RbCsTe (P4/nmm)

This crystal was built from RbNaTe (P4/nmm; itself a constructed crystal) by replacing Na by Cs.

Method
We optimised the atoms and lattice with plane-wave HSE06 in VASP, keeping the symmetry. We then ran G0W0@r2SCAN (VASP) and PBEsol+D3(BJ)+SOC (GPAW) on the result. For comparison we relaxed it with r2SCAN (VASP).

Computing times, on virtual CPUs of a shared Intel Xeon server
Method | k-points | One run
HSE06 (VASP) | 4×4×3 | not given
r2SCAN (VASP) | 5×5×3 | not given
PBEsol+D3(BJ)+SOC (GPAW) | 5×5×3 | 77 s on 2 CPUs
SCAN (GPAW) | 5×5×3 | 2.3 min on 2 CPUs
TASK (VASP) | 5×5×3 | not given
RS-DDH (VASP) | 3×3×2 | not given
G0W0@r2SCAN (VASP) | 3×3×2 | not given
evGW0@r2SCAN (VASP) | 3×3×2 | not given
G0W0+BSE (VASP) | 5×5×3 | not given
One run is the wall time to compute the 6-atom cell from scratch, at fixed geometry with those k-points, plus any analysis of its bands, orbitals and charges, which differs between methods. One run of RS-DDH (VASP) leaves out the run for its permittivity. Semilocal runs correct the energies, forces and stresses of HSE06 (VASP) for a coarse k-mesh, and a single run's time leaves them out. The time of a method with +BSE in its name includes its semilocal bands and screening, but not the run whose gap it borrows.

A machine-learned potential finds that this structure, once disturbed, distorts and gains at least 25 meV per atom. The G0W0@r2SCAN gap is rough, as its basis and k-mesh aren't fully converged.

Properties
Property | HSE06 | G0W0@r2SCAN | r2SCAN | PBEsol+D3(BJ)+SOC
Band gap (eV) | 2.34 | 3.11 | 2.05 | 1.28
Formation energy (eV/atom) | −1.045 | n/a | −1.149 | n/a
Volume per atom (Å³) | 51.73 | n/a | 51.13 | n/a
Harmonic-mean electron mass (m_e) | n/a | n/a | 0.311 | 0.274
Harmonic-mean hole mass (m_e) | n/a | n/a | 1.65 | 1.44

In HSE06 the gap is direct; the valence edge is mainly Te p; the conduction edge is mainly Te s, Cs s and Rb s. The self-consistent evGW0@r2SCAN in the program VASP gives a band gap of 3.27 eV. TASK in the program VASP disagrees on the harmonic-mean electron mass, giving 0.552 m_e. Excitons were added by the Bethe-Salpeter equation (G0W0+BSE, in VASP), on r2SCAN bands moved rigidly to the gap of G0W0@r2SCAN. The equation's k-mesh and limited bands can put its refractive index 5% off, or 10% near the absorption edge. Too narrow a borrowed gap puts the excitons too low by as much, and an index too high. In G0W0+BSE, the mean refractive index at 589 nm is 2.20.

Stability
At 0 K, PBEsol in the program Quantum ESPRESSO finds a vibration that is very soft or unstable, though local-orbital PBEsol+D3 in the program SIESTA finds no imaginary vibration at the zone centre.

Structure
Tetragonal, P4/nmm (No. 129, origin choice 1), with a = 5.654 Å, c = 9.707 Å
Cs 2a (0, 0, 0)
Rb 2c (1/2, 0, 0.376)
Te 2c (0, 1/2, 0.255)